Relaxed structures from a DFT study of an adlayer of Me-amd on Rh(111)

They can include metastable forms and reference structures, such as a clean host or a free molecule. Learned potentials proposed many of the starting structures, and made any amorphous part.

A slab (C28H63N14Rh100), relaxed in rev-vdW-DF2 with the first 50 atoms held:
205
Lattice="13.4753 0 0 -6.7377 11.67 0 0 0 25" pbc="T T F"
Rh 0 1.556 6
Rh 2.695 1.556 6
Rh 5.39 1.556 6
Rh 8.085 1.556 6
Rh 10.78 1.556 6
Rh -1.347 3.89 6
Rh 1.348 3.89 6
Rh 4.043 3.89 6
Rh 6.738 3.89 6
Rh 9.433 3.89 6
Rh -2.695 6.224 6
Rh 0 6.224 6
Rh 2.695 6.224 6
Rh 5.39 6.224 6
Rh 8.085 6.224 6
Rh -4.043 8.558 6
Rh -1.347 8.558 6
Rh 1.348 8.558 6
Rh 4.043 8.558 6
Rh 6.738 8.558 6
Rh -5.39 10.892 6
Rh -2.695 10.892 6
Rh 0 10.892 6
Rh 2.695 10.892 6
Rh 5.39 10.892 6
Rh 1.348 0.778 8.2
Rh 4.043 0.778 8.2
Rh 6.738 0.778 8.2
Rh 9.433 0.778 8.2
Rh 12.128 0.778 8.2
Rh 0 3.112 8.2
Rh 2.695 3.112 8.2
Rh 5.39 3.112 8.2
Rh 8.085 3.112 8.2
Rh 10.78 3.112 8.2
Rh -1.347 5.446 8.2
Rh 1.348 5.446 8.2
Rh 4.043 5.446 8.2
Rh 6.738 5.446 8.2
Rh 9.433 5.446 8.2
Rh -2.695 7.78 8.2
Rh 0 7.78 8.2
Rh 2.695 7.78 8.2
Rh 5.39 7.78 8.2
Rh 8.085 7.78 8.2
Rh -4.043 10.114 8.2
Rh -1.347 10.114 8.2
Rh 1.348 10.114 8.2
Rh 4.043 10.114 8.2
Rh 6.738 10.114 8.2
Rh 4.041 2.334 10.329
Rh 9.42 2.325 10.348
Rh 5.393 4.667 10.328
Rh 9.426 6.984 10.341
Rh -2.691 9.321 10.325
Rh -4.051 11.665 10.336
Rh 0.003 0.007 10.358
Rh 1.324 2.345 10.398
Rh 6.746 2.314 10.4
Rh -1.343 2.36 10.394
Rh -2.679 4.656 10.358
Rh 0.022 4.657 10.443
Rh 2.705 4.656 10.409
Rh 8.057 4.669 10.416
Rh -1.316 6.993 10.368
Rh 1.361 6.991 10.41
Rh 4.033 7.011 10.354
Rh 6.74 7.013 10.357
Rh 0.002 9.332 10.38
Rh 8.063 9.328 10.368
Rh 2.686 9.359 10.367
Rh 5.395 9.359 10.396
Rh -1.325 11.664 10.359
Rh 1.324 11.656 10.441
Rh 4.036 11.662 10.386
Rh 2.675 1.567 12.45
Rh 5.395 6.255 12.447
Rh -4.052 8.551 12.445
Rh -2.709 10.877 12.425
Rh 5.337 1.519 12.542
Rh 10.767 1.61 12.464
Rh 4.094 3.929 12.529
Rh 9.442 3.901 12.487
Rh -2.705 6.213 12.452
Rh -1.385 8.559 12.545
Rh 1.364 8.573 12.501
Rh 4.035 8.582 12.489
Rh 0.005 1.53 12.586
Rh 8.106 1.574 12.63
Rh 6.71 3.879 12.577
Rh 0 6.245 12.643
Rh 2.722 6.232 12.643
Rh 8.096 6.236 12.648
Rh -5.344 10.85 12.575
Rh 5.439 10.914 12.585
Rh 1.402 3.89 12.68
Rh 6.721 8.533 12.661
Rh 2.679 10.922 12.656
Rh -1.349 3.927 12.771
Rh -0.063 10.851 12.782
N 12.926 0.354 14.387
N 5.455 3.834 14.402
H -2.534 6.708 14.44
H 11.094 1.32 14.542
N 4.836 1.642 14.498
N -1.732 8.631 14.545
N 8.627 1.656 14.636
H 5.747 5.893 14.572
N -5.344 10.848 14.619
H 2.87 0.985 14.704
H 7.981 3.601 14.72
N 1.85 3.947 14.731
N 2.975 5.971 14.684
N -0.048 6.263 14.7
N 8.169 6.534 14.71
H 4.182 7.622 14.693
H 0.909 8.113 14.7
N 6.615 8.245 14.728
N 2.538 11.123 14.708
H -2.623 11.392 14.706
H 0.946 2.106 14.842
N -1.381 4.366 14.844
H 9.557 5.027 14.841
H 2.843 9.119 14.797
H -3.684 9.661 14.786
H 5.182 9.732 14.88
N -0.511 10.564 14.863
C 3.886 0.732 15.059
C 5.076 2.763 15.136
C -2.51 7.582 15.121
C 11.835 0.829 15.188
H 10.6 2.986 15.205
C 5.746 4.992 15.204
C -6.302 11.523 15.193
C 9.047 0.6 15.331
H -3.549 7.882 15.278
C -1.26 9.575 15.347
H 6.892 0.769 15.393
C 8.17 2.777 15.413
C 2.456 4.949 15.364
C -0.685 5.352 15.42
C 3.637 7.012 15.423
C 0.561 7.355 15.419
C 7.389 7.383 15.378
C -4.448 10.081 15.443
C 1.326 2.865 15.53
C 8.971 5.655 15.518
C 5.781 9.1 15.546
C 2.672 9.933 15.501
H 6.724 4.896 15.683
H 4.619 11.658 15.704
C 11.244 3.653 15.772
H 12.178 1.545 15.933
H 7.226 2.546 15.935
H -4.986 9.27 15.948
C -0.177 11.533 15.876
H 5.004 5.123 15.988
H 1.409 7.036 16.018
H 2.951 7.661 15.982
H -2.094 7.214 16.066
H -0.134 7.836 16.112
H 1.751 9.705 16.072
H 3.864 0.741 16.163
H 2.095 2.398 16.169
H 8.884 3.095 16.182
H 0.486 3.174 16.175
H 8.369 5.013 16.178
H 9.657 6.185 16.195
H 4.362 6.652 16.166
H 5.106 8.538 16.206
H 6.381 9.73 16.206
H 3.513 9.959 16.215
H -3.955 10.677 16.22
H 10.613 4.326 16.371
H 5.702 0.12 16.507
H -1.658 3.071 16.517
C 4.943 2.797 16.65
H 0.584 11.144 16.57
C 0.408 0.086 16.696
C 9.276 0.763 16.826
C -1.558 9.538 16.843
H 0.53 1.152 16.928
C 2.541 4.994 16.884
C -0.696 5.439 16.942
C 7.398 7.317 16.899
H 10.07 1.504 17.005
H 3.903 2.908 16.977
H 5.311 1.852 17.071
H 5.529 3.601 17.105
H -2.135 8.661 17.142
H 3.58 5.01 17.238
H 7.017 6.344 17.249
H -2.134 10.42 17.157
H -5.528 11.21 17.203
H 6.194 11.45 17.153
H 8.378 1.135 17.339
H -1.704 5.666 17.325
H 2.089 5.918 17.269
H -0.018 6.202 17.328
H 8.425 7.404 17.287
H 2.838 11.496 17.306
H 2.033 4.154 17.364
H -0.412 4.477 17.394
H 6.798 8.1 17.367
H -0.625 9.553 17.429

A slab (C28H63N14Rh100), relaxed in rev-vdW-DF2 with the first 50 atoms held:
205
Lattice="13.4753 0 0 -6.7377 11.67 0 0 0 25" pbc="T T F"
Rh 0 1.556 6
Rh 2.695 1.556 6
Rh 5.39 1.556 6
Rh 8.085 1.556 6
Rh 10.78 1.556 6
Rh -1.347 3.89 6
Rh 1.348 3.89 6
Rh 4.043 3.89 6
Rh 6.738 3.89 6
Rh 9.433 3.89 6
Rh -2.695 6.224 6
Rh 0 6.224 6
Rh 2.695 6.224 6
Rh 5.39 6.224 6
Rh 8.085 6.224 6
Rh -4.043 8.558 6
Rh -1.347 8.558 6
Rh 1.348 8.558 6
Rh 4.043 8.558 6
Rh 6.738 8.558 6
Rh -5.39 10.892 6
Rh -2.695 10.892 6
Rh 0 10.892 6
Rh 2.695 10.892 6
Rh 5.39 10.892 6
Rh 1.348 0.778 8.2
Rh 4.043 0.778 8.2
Rh 6.738 0.778 8.2
Rh 9.433 0.778 8.2
Rh 12.128 0.778 8.2
Rh 0 3.112 8.2
Rh 2.695 3.112 8.2
Rh 5.39 3.112 8.2
Rh 8.085 3.112 8.2
Rh 10.78 3.112 8.2
Rh -1.347 5.446 8.2
Rh 1.348 5.446 8.2
Rh 4.043 5.446 8.2
Rh 6.738 5.446 8.2
Rh 9.433 5.446 8.2
Rh -2.695 7.78 8.2
Rh 0 7.78 8.2
Rh 2.695 7.78 8.2
Rh 5.39 7.78 8.2
Rh 8.085 7.78 8.2
Rh -4.043 10.114 8.2
Rh -1.347 10.114 8.2
Rh 1.348 10.114 8.2
Rh 4.043 10.114 8.2
Rh 6.738 10.114 8.2
Rh 0.002 0.004 10.345
Rh 4.048 2.324 10.331
Rh 9.418 2.337 10.33
Rh 5.401 4.664 10.339
Rh 4.045 6.996 10.349
Rh 10.773 0.008 10.361
Rh 1.335 2.345 10.358
Rh 6.747 2.302 10.414
Rh 12.1 2.351 10.4
Rh -2.678 4.667 10.359
Rh 0.024 4.66 10.425
Rh 2.709 4.654 10.385
Rh 8.051 4.674 10.427
Rh -1.317 7.01 10.383
Rh 1.366 6.986 10.404
Rh 6.75 7.009 10.377
Rh 9.426 6.997 10.363
Rh -2.699 9.325 10.351
Rh 0.006 9.331 10.37
Rh 2.694 9.345 10.352
Rh 5.407 9.336 10.364
Rh 8.063 9.354 10.427
Rh -4.064 11.657 10.364
Rh -1.331 11.651 10.367
Rh 1.341 11.652 10.401
Rh 5.332 1.506 12.542
Rh -0.002 1.587 12.47
Rh 2.661 1.564 12.458
Rh 4.084 3.902 12.497
Rh 9.449 3.926 12.466
Rh -2.69 6.238 12.469
Rh 5.418 6.231 12.473
Rh -4.054 8.576 12.5
Rh 1.374 8.556 12.491
Rh 4.056 8.551 12.47
Rh -2.746 10.874 12.469
Rh 5.393 10.886 12.467
Rh 8.115 1.539 12.575
Rh 10.742 1.616 12.554
Rh 6.699 3.841 12.616
Rh 0.008 6.248 12.626
Rh 2.74 6.221 12.619
Rh -1.366 8.587 12.573
Rh 2.705 10.864 12.605
Rh -1.326 3.927 12.69
Rh 1.419 3.894 12.659
Rh 8.123 6.225 12.694
Rh 6.751 8.533 12.717
Rh -0.024 10.877 12.678
Rh -5.422 10.905 12.806
H -0.455 1.293 14.441
N 9.261 1.597 14.424
H 5.518 11.335 14.362
N 4.793 1.534 14.506
H 8.835 3.643 14.502
N 5.654 3.664 14.516
H -2.632 7.07 14.53
N 3.069 5.927 14.636
N -1.583 8.84 14.583
N 2.837 11.006 14.639
H -2.585 11.192 14.606
N 1.988 3.884 14.677
N -1.19 4.196 14.745
H 6.047 5.686 14.735
N -0.053 6.214 14.674
H 4.211 7.627 14.659
H 0.895 8.065 14.699
N -0.23 10.702 14.734
H 1.313 1.934 14.819
N 8.34 6.549 14.752
N 6.733 8.226 14.773
H 2.803 8.975 14.786
C 13.041 0.268 14.909
H 2.902 0.716 14.905
H 9.947 5.225 14.926
H 5.151 9.538 14.915
N -5.89 11.314 14.883
H 11.244 2.436 14.992
C 3.96 0.503 15.079
H 7.243 0.923 15.053
C 9.554 0.521 15.204
C 5.172 2.595 15.19
C 8.787 2.757 15.159
C -2.473 7.913 15.222
C 2.58 4.891 15.313
C -0.953 9.743 15.316
H 7.726 2.637 15.425
C 6.03 4.778 15.35
C -0.632 5.241 15.363
C 3.773 6.932 15.385
C 0.581 7.284 15.409
C 7.545 7.393 15.419
H -3.44 8.399 15.434
C 1.618 2.745 15.483
C 2.767 9.827 15.465
C 6.917 0.075 15.644
C -1.743 3.188 15.613
C 9.225 5.739 15.571
C 5.838 9.023 15.589
H 7.029 4.633 15.783
H 12.592 0.377 15.91
H 1.468 6.947 15.942
H 4.599 6.528 15.979
H 1.812 9.776 16.015
H 2.459 2.373 16.09
H 9.345 2.971 16.075
H -2.052 7.481 16.145
H 3.132 7.497 16.084
H -0.083 7.735 16.148
C -5.374 11.018 16.119
H 4.103 0.355 16.161
H -0.976 2.679 16.225
H 0.788 2.97 16.169
H 5.336 4.925 16.186
H 8.681 4.985 16.166
H 3.585 9.74 16.193
H 6.375 9.765 16.19
H 6.097 0.398 16.292
H 11.002 3.61 16.322
H 9.788 6.336 16.301
H 5.25 8.415 16.29
N -4.505 10.063 16.315
H 0.972 11.413 16.327
C 9.849 0.699 16.68
C 5.147 2.621 16.706
H 10.691 1.389 16.825
C 2.655 4.932 16.831
C -0.999 9.718 16.831
C -0.709 5.292 16.88
C 7.505 7.308 16.932
H 0.409 1.116 17.065
H 4.814 1.671 17.132
H 6.16 2.828 17.088
H 4.492 3.397 17.109
H 8.993 1.118 17.23
H 3.656 5.204 17.189
H -1.761 5.337 17.206
H 1.987 5.718 17.214
H 7.004 6.376 17.246
H -1.463 8.815 17.228
H 0.02 9.789 17.241
H -1.562 10.571 17.229
H 3.379 11.418 17.151
C 0.918 0.186 17.324
H 2.357 3.994 17.306
H -0.279 4.389 17.337
H -0.192 6.157 17.302
H 8.514 7.284 17.355
H 6.983 8.15 17.389
H -3.487 8.915 17.728
C -4.099 9.827 17.683
H 1.806 0.451 17.918
H -6.482 11.28 17.993
H -3.484 10.643 18.12
H -4.946 9.677 18.381

A slab (C28H63N14Rh100), relaxed in rev-vdW-DF2 with the first 50 atoms held:
205
Lattice="13.4753 0 0 -6.7377 11.67 0 0 0 25" pbc="T T F"
Rh 0 1.556 6
Rh 2.695 1.556 6
Rh 5.39 1.556 6
Rh 8.085 1.556 6
Rh 10.78 1.556 6
Rh -1.347 3.89 6
Rh 1.348 3.89 6
Rh 4.043 3.89 6
Rh 6.738 3.89 6
Rh 9.433 3.89 6
Rh -2.695 6.224 6
Rh 0 6.224 6
Rh 2.695 6.224 6
Rh 5.39 6.224 6
Rh 8.085 6.224 6
Rh -4.043 8.558 6
Rh -1.347 8.558 6
Rh 1.348 8.558 6
Rh 4.043 8.558 6
Rh 6.738 8.558 6
Rh -5.39 10.892 6
Rh -2.695 10.892 6
Rh 0 10.892 6
Rh 2.695 10.892 6
Rh 5.39 10.892 6
Rh 1.348 0.778 8.2
Rh 4.043 0.778 8.2
Rh 6.738 0.778 8.2
Rh 9.433 0.778 8.2
Rh 12.128 0.778 8.2
Rh 0 3.112 8.2
Rh 2.695 3.112 8.2
Rh 5.39 3.112 8.2
Rh 8.085 3.112 8.2
Rh 10.78 3.112 8.2
Rh -1.347 5.446 8.2
Rh 1.348 5.446 8.2
Rh 4.043 5.446 8.2
Rh 6.738 5.446 8.2
Rh 9.433 5.446 8.2
Rh -2.695 7.78 8.2
Rh 0 7.78 8.2
Rh 2.695 7.78 8.2
Rh 5.39 7.78 8.2
Rh 8.085 7.78 8.2
Rh -4.043 10.114 8.2
Rh -1.347 10.114 8.2
Rh 1.348 10.114 8.2
Rh 4.043 10.114 8.2
Rh 6.738 10.114 8.2
Rh 0.002 0.004 10.345
Rh 4.048 2.323 10.33
Rh 9.419 2.338 10.33
Rh 5.401 4.664 10.34
Rh 4.046 6.996 10.348
Rh 10.774 0.008 10.362
Rh 1.334 2.345 10.357
Rh 6.748 2.303 10.415
Rh 12.1 2.351 10.403
Rh -2.678 4.667 10.36
Rh 0.023 4.661 10.425
Rh 2.707 4.656 10.379
Rh 8.051 4.673 10.429
Rh -1.317 7.01 10.383
Rh 1.366 6.987 10.403
Rh 6.751 7.009 10.378
Rh 9.426 6.997 10.363
Rh -2.698 9.325 10.352
Rh 0.007 9.332 10.369
Rh 2.695 9.345 10.352
Rh 5.408 9.336 10.364
Rh 8.064 9.354 10.428
Rh -4.064 11.657 10.364
Rh -1.331 11.652 10.368
Rh 1.342 11.653 10.4
Rh 5.333 1.509 12.542
Rh -0.002 1.587 12.471
Rh 2.661 1.564 12.457
Rh 4.078 3.899 12.488
Rh 9.45 3.927 12.467
Rh -2.688 6.239 12.47
Rh 5.419 6.227 12.474
Rh -4.051 8.576 12.501
Rh 1.375 8.556 12.49
Rh 4.058 8.551 12.469
Rh -2.744 10.875 12.47
Rh 5.394 10.885 12.467
Rh 8.116 1.54 12.574
Rh 10.742 1.617 12.56
Rh 6.695 3.841 12.626
Rh 0.009 6.249 12.624
Rh 2.742 6.221 12.614
Rh -1.363 8.589 12.574
Rh 2.707 10.862 12.604
Rh -1.325 3.928 12.693
Rh 1.418 3.895 12.658
Rh 8.125 6.225 12.694
Rh 6.753 8.531 12.719
Rh -0.022 10.879 12.676
Rh -5.42 10.905 12.805
H -0.451 1.291 14.441
N 9.289 1.593 14.418
H 5.523 11.333 14.361
N 4.803 1.538 14.508
H 8.876 3.643 14.501
N 5.699 3.655 14.54
H -2.618 7.077 14.534
N 3.084 5.925 14.628
H 4.221 7.629 14.648
N -1.571 8.846 14.584
N 2.846 10.999 14.638
H -2.576 11.197 14.599
N 1.998 3.884 14.673
N -1.178 4.2 14.748
N -0.042 6.218 14.673
H 0.902 8.071 14.692
N -0.219 10.707 14.732
H 1.316 1.937 14.821
H 6.098 5.672 14.765
N 8.356 6.554 14.751
N 6.744 8.226 14.775
H 2.805 8.968 14.788
C 13.046 0.267 14.909
H 2.911 0.719 14.904
H 9.968 5.235 14.918
H 5.159 9.535 14.921
N -5.885 11.314 14.882
H 7.258 0.929 15.048
H 11.263 2.438 15.001
C 3.969 0.506 15.076
C 9.574 0.515 15.201
C 5.193 2.591 15.201
C 8.817 2.754 15.154
C -2.459 7.919 15.225
C 2.595 4.889 15.307
C -0.94 9.749 15.316
H 7.753 2.64 15.408
C 6.07 4.766 15.38
C -0.618 5.245 15.364
C 3.795 6.927 15.374
C 0.596 7.288 15.404
C 7.561 7.397 15.419
H -3.427 8.404 15.439
C 1.63 2.747 15.482
C 2.774 9.821 15.465
C 6.932 0.081 15.639
C -1.725 3.191 15.62
C 9.245 5.744 15.566
C 5.849 9.021 15.593
H 7.061 4.617 15.83
H 12.598 0.375 15.91
H 1.489 6.953 15.928
H 4.63 6.52 15.954
H 1.82 9.776 16.017
H 2.473 2.372 16.084
H 9.369 2.961 16.075
H -2.036 7.487 16.147
H 3.161 7.485 16.085
H -0.063 7.738 16.148
C -5.365 11.022 16.117
H 4.112 0.351 16.157
H -0.955 2.685 16.23
H 0.806 2.976 16.175
H 5.365 4.916 16.206
H 8.705 4.986 16.159
H 3.592 9.733 16.192
H 6.385 9.764 16.194
H 6.114 0.406 16.288
H 11.021 3.612 16.33
H 9.807 6.341 16.297
H 5.263 8.41 16.295
N -4.495 10.069 16.314
H 0.987 11.418 16.321
C 9.87 0.693 16.677
C 5.159 2.609 16.717
H 10.709 1.387 16.823
C 2.675 4.932 16.825
C -0.982 9.724 16.831
C -0.69 5.298 16.881
C 7.528 7.316 16.933
H 0.413 1.119 17.062
H 4.808 1.663 17.137
H 6.174 2.799 17.106
H 4.514 3.394 17.12
H 3.404 11.412 17.146
H 9.012 1.107 17.229
H 3.676 5.208 17.179
H -1.741 5.343 17.21
H 2.005 5.716 17.208
H -1.445 8.821 17.229
H 0.038 9.795 17.239
H -1.544 10.577 17.23
C 0.927 0.191 17.322
H 2.382 3.994 17.301
H -0.258 4.395 17.337
H -0.172 6.163 17.3
H 7.027 6.385 17.252
H 8.539 7.291 17.352
H 7.008 8.159 17.39
H -3.469 8.928 17.727
C -4.084 9.838 17.681
H 1.815 0.461 17.913
H -6.47 11.284 17.994
H -3.47 10.658 18.114
H -4.929 9.688 18.383

A slab (Rh100), relaxed in rev-vdW-DF2 with the first 50 atoms held:
100
Lattice="13.4753 0 0 -6.7377 11.67 0 0 0 25" pbc="T T F"
Rh 0 1.556 6
Rh 2.695 1.556 6
Rh 5.39 1.556 6
Rh 8.085 1.556 6
Rh 10.78 1.556 6
Rh -1.347 3.89 6
Rh 1.348 3.89 6
Rh 4.043 3.89 6
Rh 6.738 3.89 6
Rh 9.433 3.89 6
Rh -2.695 6.224 6
Rh 0 6.224 6
Rh 2.695 6.224 6
Rh 5.39 6.224 6
Rh 8.085 6.224 6
Rh -4.043 8.558 6
Rh -1.347 8.558 6
Rh 1.348 8.558 6
Rh 4.043 8.558 6
Rh 6.738 8.558 6
Rh -5.39 10.892 6
Rh -2.695 10.892 6
Rh 0 10.892 6
Rh 2.695 10.892 6
Rh 5.39 10.892 6
Rh 1.348 0.778 8.2
Rh 4.043 0.778 8.2
Rh 6.738 0.778 8.2
Rh 9.433 0.778 8.2
Rh 12.128 0.778 8.2
Rh 0 3.112 8.2
Rh 2.695 3.112 8.2
Rh 5.39 3.112 8.2
Rh 8.085 3.112 8.2
Rh 10.78 3.112 8.2
Rh -1.347 5.446 8.2
Rh 1.348 5.446 8.2
Rh 4.043 5.446 8.2
Rh 6.738 5.446 8.2
Rh 9.433 5.446 8.2
Rh -2.695 7.78 8.2
Rh 0 7.78 8.2
Rh 2.695 7.78 8.2
Rh 5.39 7.78 8.2
Rh 8.085 7.78 8.2
Rh -4.043 10.114 8.2
Rh -1.347 10.114 8.2
Rh 1.348 10.114 8.2
Rh 4.043 10.114 8.2
Rh 6.738 10.114 8.2
Rh -0.001 0 10.36
Rh 2.695 0 10.361
Rh 5.39 0 10.361
Rh 8.085 0 10.36
Rh 10.78 0 10.359
Rh -1.348 2.334 10.361
Rh 1.347 2.334 10.36
Rh 4.042 2.334 10.36
Rh 6.737 2.334 10.361
Rh 9.432 2.334 10.36
Rh -2.696 4.668 10.36
Rh 0 4.668 10.361
Rh 2.695 4.668 10.36
Rh 5.39 4.668 10.36
Rh 8.085 4.668 10.361
Rh -4.043 7.002 10.361
Rh -1.348 7.002 10.361
Rh 1.347 7.002 10.36
Rh 4.042 7.002 10.36
Rh 6.737 7.002 10.361
Rh -5.391 9.336 10.361
Rh -2.695 9.336 10.361
Rh 0 9.336 10.36
Rh 2.695 9.336 10.361
Rh 5.39 9.336 10.36
Rh 0.003 1.554 12.53
Rh 2.698 1.554 12.53
Rh 5.394 1.554 12.53
Rh 8.088 1.554 12.531
Rh 10.783 1.554 12.529
Rh -1.344 3.889 12.53
Rh 1.351 3.888 12.53
Rh 4.046 3.888 12.53
Rh 6.741 3.888 12.53
Rh 9.436 3.888 12.53
Rh -2.692 6.222 12.53
Rh 0.003 6.222 12.53
Rh 2.698 6.222 12.53
Rh 5.393 6.223 12.53
Rh 8.088 6.222 12.53
Rh -4.04 8.556 12.53
Rh -1.344 8.556 12.53
Rh 1.35 8.556 12.53
Rh 4.046 8.556 12.53
Rh 6.74 8.556 12.53
Rh -5.387 10.89 12.53
Rh -2.692 10.89 12.53
Rh 0.003 10.89 12.53
Rh 2.698 10.891 12.529
Rh 5.393 10.89 12.53
